Relaxed surfaces of MgSn2O5 (Cmcm)

Miller indices refer to the conventional cell with roughly a = 4.0 Å, b = 10.5 Å, c = 10.4 Å. A slab's termination, or an adsorbate's site, needn't be the most stable one. Unless it was free, the lattice is the bulk crystal's, which may come from another functional.

A (110) slab (6 Mg, 30 O and 12 Sn atoms), relaxed in r2SCAN:
48
Lattice="5.523 0 0 0 10.2143 0 0 0 23.937" pbc="T T F"
O 1.416 5.731 7.199
O 1.416 9.59 7.199
O 2.145 2.554 7.466
Mg 2.393 7.661 7.726
Sn 2.849 0.677 7.893
Sn 2.849 4.43 7.893
O 3.783 6.28 8.014
O 3.783 9.042 8.014
O 4.707 1.183 8.404
O 4.707 3.925 8.404
Sn 0.052 5.762 8.709
Sn 0.052 9.56 8.709
Mg 0.476 2.554 8.996
O 0.859 7.661 9.13
O 1.612 0.76 9.491
O 1.612 4.347 9.491
O 5.305 5.71 10.785
O 5.305 9.612 10.785
O 0.497 2.554 11.222
Mg 0.921 7.661 11.242
Sn 1.386 0.69 11.532
Sn 1.386 4.417 11.532
O 2.225 6.278 11.725
O 2.225 9.043 11.725
O 3.195 1.171 12.212
O 3.195 3.936 12.212
Sn 4.034 5.798 12.405
Sn 4.034 9.524 12.405
Mg 4.499 2.554 12.695
O 4.922 7.661 12.715
O 0.115 0.603 13.152
O 0.115 4.505 13.152
O 3.808 5.868 14.446
O 3.808 9.454 14.446
O 4.56 2.554 14.807
Mg 4.944 7.661 14.941
Sn 5.368 0.655 15.228
Sn 5.368 4.453 15.228
O 0.712 6.29 15.533
O 0.712 9.032 15.533
O 1.637 1.172 15.923
O 1.637 3.935 15.923
Sn 2.57 5.784 16.044
Sn 2.57 9.537 16.044
Mg 3.027 2.554 16.211
O 3.275 7.661 16.471
O 4.004 0.624 16.738
O 4.004 4.483 16.738

A (100) slab (12 Mg, 60 O and 24 Sn atoms), relaxed in r2SCAN:
96
Lattice="10.2143 0 0 0 10.3188 0 0 0 24.1743" pbc="T T F"
O 6.28 0.476 7
O 9.041 0.476 7
O 1.173 9.843 7
O 3.934 9.843 7
O 2.554 2.247 7.101
O 5.763 2.994 7.142
O 9.558 2.994 7.142
O 0.656 7.324 7.142
O 4.451 7.324 7.142
O 7.661 8.071 7.101
Sn 0.673 1.441 7.236
Sn 4.434 1.441 7.236
Sn 5.781 8.878 7.236
Sn 9.541 8.878 7.236
Mg 7.661 1.901 7.277
Mg 2.554 8.418 7.277
O 7.661 2.825 9.139
Sn 5.771 3.75 9.053
Sn 9.55 3.75 9.053
O 1.179 4.633 9.071
O 3.928 4.633 9.071
O 6.286 5.686 9.071
O 9.035 5.686 9.071
Sn 0.664 6.569 9.053
Sn 4.443 6.569 9.053
O 2.554 7.494 9.139
O 0.746 1.959 9.181
O 4.361 1.959 9.181
Mg 2.554 3.221 9.16
Mg 7.661 7.098 9.16
O 5.853 8.359 9.181
O 9.468 8.359 9.181
O 6.28 0.54 11.11
O 9.041 0.54 11.11
Mg 7.661 1.943 11.083
O 5.725 3.165 11.054
O 9.596 3.165 11.054
O 0.618 7.153 11.054
O 4.489 7.153 11.054
Mg 2.554 8.376 11.083
O 1.173 9.779 11.11
O 3.934 9.779 11.11
Sn 0.688 1.396 11.151
Sn 4.419 1.396 11.151
O 2.554 2.333 11.178
O 7.661 7.985 11.178
Sn 5.795 8.923 11.151
Sn 9.527 8.923 11.151
O 7.661 2.826 12.997
Sn 5.795 3.763 13.023
Sn 9.527 3.763 13.023
Sn 0.688 6.555 13.023
Sn 4.419 6.555 13.023
O 2.554 7.493 12.997
O 0.618 1.994 13.12
O 4.489 1.994 13.12
Mg 2.554 3.216 13.091
O 1.173 4.62 13.064
O 3.934 4.62 13.064
O 6.28 5.699 13.064
O 9.041 5.699 13.064
Mg 7.661 7.103 13.091
O 5.725 8.325 13.12
O 9.596 8.325 13.12
Mg 7.661 1.939 15.015
O 2.554 2.335 15.036
O 5.853 3.2 14.994
O 9.468 3.2 14.994
O 0.746 7.119 14.994
O 4.361 7.119 14.994
O 7.661 7.984 15.036
Mg 2.554 8.38 15.015
O 6.286 0.527 15.103
O 9.035 0.527 15.103
Sn 0.664 1.409 15.121
Sn 4.443 1.409 15.121
Sn 5.771 8.909 15.121
Sn 9.55 8.909 15.121
O 1.179 9.792 15.103
O 3.928 9.792 15.103
Mg 2.554 3.259 16.897
Sn 5.781 3.718 16.938
Sn 9.541 3.718 16.938
Sn 0.673 6.601 16.938
Sn 4.434 6.601 16.938
Mg 7.661 7.06 16.897
O 0.656 2.165 17.032
O 4.451 2.165 17.032
O 5.763 8.154 17.032
O 9.558 8.154 17.032
O 7.661 2.912 17.074
O 2.554 7.407 17.074
O 1.173 4.683 17.174
O 3.934 4.683 17.174
O 6.28 5.636 17.174
O 9.041 5.636 17.174
